Relaxed structures from a DFT study of Rh(MeCp) adsorbed on Rh(111)

They can include metastable forms and reference structures, such as a clean host or a free molecule. Learned potentials proposed many of the starting structures, and made any amorphous part.

A slab (C6H7Rh65), relaxed in rev-vdW-DF2 with the first 32 atoms held:
78
Lattice="10.7803 0 0 -5.3901 9.336 0 0 0 25" pbc="T T F"
Rh 0 1.556 6
Rh 2.695 1.556 6
Rh 5.39 1.556 6
Rh 8.085 1.556 6
Rh -1.347 3.89 6
Rh 1.347 3.89 6
Rh 4.043 3.89 6
Rh 6.738 3.89 6
Rh -2.695 6.224 6
Rh 0 6.224 6
Rh 2.695 6.224 6
Rh 5.39 6.224 6
Rh -4.043 8.558 6
Rh -1.348 8.558 6
Rh 1.348 8.558 6
Rh 4.043 8.558 6
Rh 1.347 0.778 8.2
Rh 4.043 0.778 8.2
Rh 6.738 0.778 8.2
Rh 9.433 0.778 8.2
Rh 0 3.112 8.2
Rh 2.695 3.112 8.2
Rh 5.39 3.112 8.2
Rh 8.085 3.112 8.2
Rh -1.347 5.446 8.2
Rh 1.347 5.446 8.2
Rh 4.043 5.446 8.2
Rh 6.738 5.446 8.2
Rh -2.695 7.78 8.2
Rh 0 7.78 8.2
Rh 2.695 7.78 8.2
Rh 5.39 7.78 8.2
Rh 2.7 0.007 10.374
Rh 5.378 0.007 10.367
Rh 8.081 0.003 10.367
Rh 10.776 0.003 10.367
Rh 1.351 2.342 10.369
Rh 4.037 2.338 10.371
Rh 6.727 2.341 10.367
Rh 9.428 2.337 10.37
Rh -0.001 4.668 10.37
Rh 2.69 4.662 10.369
Rh 5.387 4.66 10.375
Rh 8.077 4.669 10.369
Rh -1.352 7.009 10.368
Rh 1.343 7.005 10.37
Rh 4.038 7.004 10.367
Rh 6.732 7.006 10.368
Rh -0.012 1.559 12.537
Rh 8.086 1.563 12.538
Rh -1.358 3.895 12.538
Rh 1.327 3.903 12.542
Rh 6.74 3.898 12.544
Rh -2.699 6.227 12.536
Rh -0.009 6.231 12.538
Rh 2.687 6.233 12.537
Rh 5.386 6.233 12.539
Rh -4.052 8.558 12.539
Rh -1.353 8.552 12.541
Rh 1.342 8.553 12.538
Rh 4.038 8.561 12.536
Rh 2.624 1.526 12.557
Rh 5.456 1.518 12.55
Rh 4.033 3.967 12.556
Rh 4.046 2.328 14.485
H -0.874 8.395 15.838
H 0.751 9.115 15.764
H 2.37 0.752 16.297
C 4.581 1.16 16.294
C 3.179 1.478 16.321
C 5.295 2.411 16.3
H 6.376 2.518 16.254
C 4.343 3.48 16.335
H 4.574 4.542 16.321
C -0.205 9.131 16.306
C 3.03 2.903 16.358
H 2.091 3.449 16.361
H -0.014 8.809 17.344

A slab (C6H7Rh65), relaxed in rev-vdW-DF2 with the first 32 atoms held:
78
Lattice="10.7803 0 0 -5.3901 9.336 0 0 0 25" pbc="T T F"
Rh 0 1.556 6
Rh 2.695 1.556 6
Rh 5.39 1.556 6
Rh 8.085 1.556 6
Rh -1.347 3.89 6
Rh 1.347 3.89 6
Rh 4.043 3.89 6
Rh 6.738 3.89 6
Rh -2.695 6.224 6
Rh 0 6.224 6
Rh 2.695 6.224 6
Rh 5.39 6.224 6
Rh -4.043 8.558 6
Rh -1.348 8.558 6
Rh 1.348 8.558 6
Rh 4.043 8.558 6
Rh 1.347 0.778 8.2
Rh 4.043 0.778 8.2
Rh 6.738 0.778 8.2
Rh 9.433 0.778 8.2
Rh 0 3.112 8.2
Rh 2.695 3.112 8.2
Rh 5.39 3.112 8.2
Rh 8.085 3.112 8.2
Rh -1.347 5.446 8.2
Rh 1.347 5.446 8.2
Rh 4.043 5.446 8.2
Rh 6.738 5.446 8.2
Rh -2.695 7.78 8.2
Rh 0 7.78 8.2
Rh 2.695 7.78 8.2
Rh 5.39 7.78 8.2
Rh 2.7 0.006 10.375
Rh 5.378 0.006 10.367
Rh 8.08 0.003 10.367
Rh 10.776 0.003 10.367
Rh 1.351 2.341 10.369
Rh 4.036 2.337 10.371
Rh 6.725 2.341 10.368
Rh 9.428 2.337 10.37
Rh -0.001 4.669 10.37
Rh 2.69 4.662 10.369
Rh 5.387 4.661 10.374
Rh 8.077 4.669 10.368
Rh -1.352 7.009 10.369
Rh 1.342 7.004 10.37
Rh 4.038 7.004 10.367
Rh 6.732 7.006 10.368
Rh 5.455 1.518 12.549
Rh -0.012 1.559 12.537
Rh 8.086 1.564 12.537
Rh -1.358 3.895 12.538
Rh 1.326 3.902 12.542
Rh 6.741 3.898 12.542
Rh -2.699 6.226 12.537
Rh -0.01 6.231 12.538
Rh 2.686 6.234 12.537
Rh 5.386 6.233 12.539
Rh -4.052 8.558 12.539
Rh -1.353 8.552 12.544
Rh 1.341 8.554 12.538
Rh 4.037 8.561 12.536
Rh 2.624 1.527 12.557
Rh 4.032 3.968 12.555
Rh 4.051 2.343 14.485
H 7.171 1.272 15.769
H 7.279 3.047 15.834
H 4.684 0.1 16.268
H 2.16 1.087 16.326
C 4.409 1.151 16.307
C 3.075 1.673 16.338
C 6.822 2.165 16.307
C 5.332 2.255 16.292
C 4.547 3.46 16.317
H 4.947 4.471 16.289
C 3.16 3.104 16.354
H 2.321 3.795 16.354
H 7.189 2.104 17.346

A slab (C6H7Rh65), relaxed in rev-vdW-DF2 with the first 32 atoms held:
78
Lattice="10.7803 0 0 -5.3901 9.336 0 0 0 25" pbc="T T F"
Rh 0 1.556 6
Rh 2.695 1.556 6
Rh 5.39 1.556 6
Rh 8.085 1.556 6
Rh -1.347 3.89 6
Rh 1.347 3.89 6
Rh 4.043 3.89 6
Rh 6.738 3.89 6
Rh -2.695 6.224 6
Rh 0 6.224 6
Rh 2.695 6.224 6
Rh 5.39 6.224 6
Rh -4.043 8.558 6
Rh -1.348 8.558 6
Rh 1.348 8.558 6
Rh 4.043 8.558 6
Rh 1.347 0.778 8.2
Rh 4.043 0.778 8.2
Rh 6.738 0.778 8.2
Rh 9.433 0.778 8.2
Rh 0 3.112 8.2
Rh 2.695 3.112 8.2
Rh 5.39 3.112 8.2
Rh 8.085 3.112 8.2
Rh -1.347 5.446 8.2
Rh 1.347 5.446 8.2
Rh 4.043 5.446 8.2
Rh 6.738 5.446 8.2
Rh -2.695 7.78 8.2
Rh 0 7.78 8.2
Rh 2.695 7.78 8.2
Rh 5.39 7.78 8.2
Rh 2.678 0.009 10.347
Rh -0.006 4.661 10.35
Rh 8.088 0.008 10.351
Rh 10.775 0.003 10.369
Rh 1.342 2.337 10.369
Rh 4.041 2.334 10.37
Rh 6.73 2.335 10.371
Rh 9.428 2.337 10.369
Rh -2.699 4.675 10.373
Rh 2.689 4.673 10.37
Rh 5.384 4.672 10.367
Rh -4.042 7.003 10.372
Rh -1.348 7.009 10.378
Rh 1.337 7.007 10.375
Rh 4.035 7.005 10.371
Rh -0.006 9.332 10.377
Rh -0.007 1.56 12.538
Rh 2.69 1.555 12.53
Rh 5.382 1.57 12.547
Rh 8.076 1.553 12.531
Rh -1.35 3.899 12.531
Rh 1.336 3.899 12.532
Rh 4.037 3.894 12.535
Rh 6.733 3.893 12.537
Rh 2.698 6.223 12.548
Rh 5.384 6.228 12.536
Rh -4.043 8.564 12.53
Rh 4.029 8.564 12.531
Rh -2.707 6.226 12.553
Rh 0.003 6.218 12.572
Rh -1.368 8.574 12.572
Rh 1.35 8.56 12.571
Rh -0.056 7.798 14.585
H 7.68 0.8 15.767
H 6.134 1.674 15.867
C 6.741 0.884 16.333
H 2.278 7.396 16.304
H 3.848 0.203 16.405
H 0.292 5.555 16.422
C 0.164 6.634 16.432
C 1.213 7.606 16.369
C -0.806 8.738 16.421
C 0.62 8.92 16.357
H -2.074 6.88 16.498
C -1.087 7.335 16.473
H 6.988 1.202 17.36

A slab (C6H7Rh65), relaxed in rev-vdW-DF2 with the first 32 atoms held:
78
Lattice="10.7803 0 0 -5.3901 9.336 0 0 0 25" pbc="T T F"
Rh 0 1.556 6
Rh 2.695 1.556 6
Rh 5.39 1.556 6
Rh 8.085 1.556 6
Rh -1.347 3.89 6
Rh 1.347 3.89 6
Rh 4.043 3.89 6
Rh 6.738 3.89 6
Rh -2.695 6.224 6
Rh 0 6.224 6
Rh 2.695 6.224 6
Rh 5.39 6.224 6
Rh -4.043 8.558 6
Rh -1.348 8.558 6
Rh 1.348 8.558 6
Rh 4.043 8.558 6
Rh 1.347 0.778 8.2
Rh 4.043 0.778 8.2
Rh 6.738 0.778 8.2
Rh 9.433 0.778 8.2
Rh 0 3.112 8.2
Rh 2.695 3.112 8.2
Rh 5.39 3.112 8.2
Rh 8.085 3.112 8.2
Rh -1.347 5.446 8.2
Rh 1.347 5.446 8.2
Rh 4.043 5.446 8.2
Rh 6.738 5.446 8.2
Rh -2.695 7.78 8.2
Rh 0 7.78 8.2
Rh 2.695 7.78 8.2
Rh 5.39 7.78 8.2
Rh 2.691 0.003 10.367
Rh 5.395 0.008 10.377
Rh 8.073 0.007 10.369
Rh 10.775 0.003 10.367
Rh 1.342 2.337 10.37
Rh 4.045 2.342 10.367
Rh 6.732 2.337 10.37
Rh 9.421 2.342 10.367
Rh -0.008 4.669 10.369
Rh 2.693 4.669 10.369
Rh 5.385 4.662 10.367
Rh 8.081 4.661 10.375
Rh -1.353 7.006 10.368
Rh 1.343 7.009 10.37
Rh 4.037 7.005 10.37
Rh 6.733 7.005 10.366
Rh 0.002 1.563 12.538
Rh 2.684 1.559 12.537
Rh -1.345 3.898 12.545
Rh 1.338 3.895 12.538
Rh 4.021 3.903 12.539
Rh -2.7 6.232 12.539
Rh -0.005 6.227 12.536
Rh 2.686 6.23 12.538
Rh 5.382 6.232 12.536
Rh -4.047 8.56 12.536
Rh -1.358 8.558 12.539
Rh 1.343 8.553 12.546
Rh 4.038 8.552 12.539
Rh 5.319 1.527 12.558
Rh 8.155 1.516 12.551
Rh 6.727 3.963 12.551
Rh 6.748 2.323 14.483
H 4.973 5.105 15.816
H 6.673 5.626 15.774
H 8.598 0.998 16.316
C 7.729 1.65 16.331
H 4.45 2.421 16.307
C 5.537 2.402 16.327
C 7.748 3.082 16.299
C 6.39 3.558 16.29
H 8.636 3.709 16.253
C 5.952 4.985 16.302
H 6.005 0.2 16.358
C 6.358 1.228 16.355
H 5.867 5.348 17.34
